Relaxed structures: TaNb6

Films of TaNb6 with (100) faces were cut to different thicknesses. Each has the bulk's composition, and bare surfaces. The in-plane lattice was held at the bulk's, and all atoms relaxed.

The (100) surface of TaNb6 (I4/mmm), 4.9 Å film, relaxed in r2SCAN:
21
Lattice="23.1337 0 0 0 3.3024 0 0 0 16.2713" pbc="T T F"
Nb 1.655 1.651 6.696
Nb 4.949 1.651 6.709
Nb 8.258 1.651 6.708
Ta 11.567 1.651 6.728
Nb 14.875 1.651 6.708
Nb 18.185 1.651 6.709
Nb 21.479 1.651 6.696
Ta 0 0 8.136
Nb 3.295 0 8.136
Nb 6.6 0 8.136
Nb 9.904 0 8.136
Nb 13.23 0 8.136
Nb 16.533 0 8.136
Nb 19.839 0 8.136
Ta 11.567 1.651 9.543
Nb 1.655 1.651 9.575
Nb 4.949 1.651 9.562
Nb 8.258 1.651 9.563
Nb 14.875 1.651 9.563
Nb 18.185 1.651 9.562
Nb 21.479 1.651 9.575

The (100) surface of TaNb6 (I4/mmm), 4.9 Å film, relaxed in PBEsol:
21
Lattice="22.939 0 0 0 3.2718 0 0 0 16.2713" pbc="T T F"
Nb 1.643 1.636 6.701
Nb 4.908 1.636 6.713
Nb 8.186 1.636 6.713
Ta 11.469 1.636 6.731
Nb 14.753 1.636 6.713
Nb 18.031 1.636 6.713
Nb 21.296 1.636 6.701
Ta 0 0 8.136
Nb 3.269 0 8.136
Nb 6.545 0 8.136
Nb 9.817 0 8.136
Nb 13.122 0 8.136
Nb 16.394 0 8.136
Nb 19.67 0 8.136
Ta 11.469 1.636 9.541
Nb 1.643 1.636 9.57
Nb 4.908 1.636 9.558
Nb 8.186 1.636 9.558
Nb 14.753 1.636 9.558
Nb 18.031 1.636 9.558
Nb 21.296 1.636 9.57

The (100) surface of TaNb6 (I4/mmm), 6.5 Å film, relaxed in r2SCAN (doubtful: the cells may differ in a second way, such as a distortion that only some of them made, so their differences needn't come from the stated change):
28
Lattice="23.1337 0 0 0 3.3024 0 0 0 17.9069" pbc="T T F"
Ta 11.567 1.651 6.242
Nb 8.065 1.651 6.428
Nb 15.068 1.651 6.428
Nb 1.245 1.651 6.785
Nb 4.52 1.651 6.817
Nb 18.613 1.651 6.817
Nb 21.889 1.651 6.785
Nb 9.845 0 7.657
Nb 13.289 0 7.657
Nb 6.491 0 8.041
Nb 16.642 0 8.041
Nb 3.135 0 8.413
Nb 19.998 0 8.413
Ta 0 0 8.683
Ta 11.567 1.651 9.224
Nb 8.432 1.651 9.494
Nb 14.702 1.651 9.494
Nb 5.076 1.651 9.865
Nb 18.058 1.651 9.865
Nb 1.722 1.651 10.25
Nb 21.411 1.651 10.25
Nb 7.046 0 11.09
Nb 10.322 0 11.122
Nb 12.812 0 11.122
Nb 16.087 0 11.09
Nb 3.501 0 11.479
Nb 19.632 0 11.479
Ta 0 0 11.665

The (100) surface of TaNb6 (I4/mmm), 6.5 Å film, relaxed in PBEsol (doubtful: the cells may differ in a second way, such as a distortion that only some of them made, so their differences needn't come from the stated change):
28
Lattice="22.939 0 0 0 3.2718 0 0 0 17.9069" pbc="T T F"
Ta 11.469 1.636 6.264
Nb 7.998 1.636 6.451
Nb 14.941 1.636 6.451
Nb 1.251 1.636 6.786
Nb 4.488 1.636 6.822
Nb 18.451 1.636 6.822
Nb 21.688 1.636 6.786
Nb 9.766 0 7.685
Nb 13.173 0 7.685
Nb 6.44 0 8.051
Nb 16.499 0 8.051
Nb 3.113 0 8.412
Nb 19.826 0 8.412
Ta 0 0 8.665
Ta 11.469 1.636 9.242
Nb 8.356 1.636 9.495
Nb 14.583 1.636 9.495
Nb 5.03 1.636 9.856
Nb 17.909 1.636 9.856
Nb 1.704 1.636 10.222
Nb 21.235 1.636 10.222
Nb 6.982 0 11.085
Nb 10.219 0 11.121
Nb 12.72 0 11.121
Nb 15.957 0 11.085
Nb 3.472 0 11.456
Nb 19.467 0 11.456
Ta 0 0 11.643

The (100) surface of TaNb6 (I4/mmm), 8.2 Å film, relaxed in r2SCAN:
35
Lattice="23.1337 0 0 0 3.3024 0 0 0 19.5426" pbc="T T F"
Nb 1.639 1.651 6.655
Nb 4.95 1.651 6.687
Nb 8.267 1.651 6.676
Ta 11.567 1.651 6.731
Nb 14.867 1.651 6.676
Nb 18.183 1.651 6.687
Nb 21.494 1.651 6.655
Ta 0 0 8.111
Nb 3.287 0 8.075
Nb 6.598 0 8.088
Nb 9.895 0 8.097
Nb 13.238 0 8.097
Nb 16.536 0 8.088
Nb 19.846 0 8.075
Nb 1.662 1.651 9.771
Nb 4.938 1.651 9.771
Nb 8.243 1.651 9.771
Ta 11.567 1.651 9.771
Nb 14.891 1.651 9.771
Nb 18.196 1.651 9.771
Nb 21.471 1.651 9.771
Ta 0 0 11.432
Nb 9.895 0 11.446
Nb 13.238 0 11.446
Nb 3.287 0 11.467
Nb 6.598 0 11.455
Nb 16.536 0 11.455
Nb 19.846 0 11.467
Ta 11.567 1.651 12.812
Nb 1.639 1.651 12.888
Nb 4.95 1.651 12.855
Nb 8.267 1.651 12.867
Nb 14.867 1.651 12.867
Nb 18.183 1.651 12.855
Nb 21.494 1.651 12.888

The (100) surface of TaNb6 (I4/mmm), 8.2 Å film, relaxed in PBEsol:
35
Lattice="22.939 0 0 0 3.2718 0 0 0 19.5426" pbc="T T F"
Nb 1.629 1.636 6.677
Nb 4.909 1.636 6.711
Nb 8.196 1.636 6.702
Ta 11.469 1.636 6.742
Nb 14.743 1.636 6.702
Nb 18.03 1.636 6.711
Nb 21.31 1.636 6.677
Ta 0 0 8.123
Nb 3.262 0 8.093
Nb 6.543 0 8.104
Nb 9.812 0 8.111
Nb 13.127 0 8.111
Nb 16.396 0 8.104
Nb 19.677 0 8.093
Nb 1.649 1.636 9.771
Nb 4.9 1.636 9.771
Nb 8.175 1.636 9.771
Ta 11.469 1.636 9.771
Nb 14.764 1.636 9.771
Nb 18.039 1.636 9.771
Nb 21.29 1.636 9.771
Ta 0 0 11.42
Nb 3.262 0 11.449
Nb 6.543 0 11.438
Nb 9.812 0 11.431
Nb 13.127 0 11.431
Nb 16.396 0 11.438
Nb 19.677 0 11.449
Nb 4.909 1.636 12.831
Nb 8.196 1.636 12.841
Ta 11.469 1.636 12.801
Nb 14.743 1.636 12.841
Nb 18.03 1.636 12.831
Nb 1.629 1.636 12.865
Nb 21.31 1.636 12.865
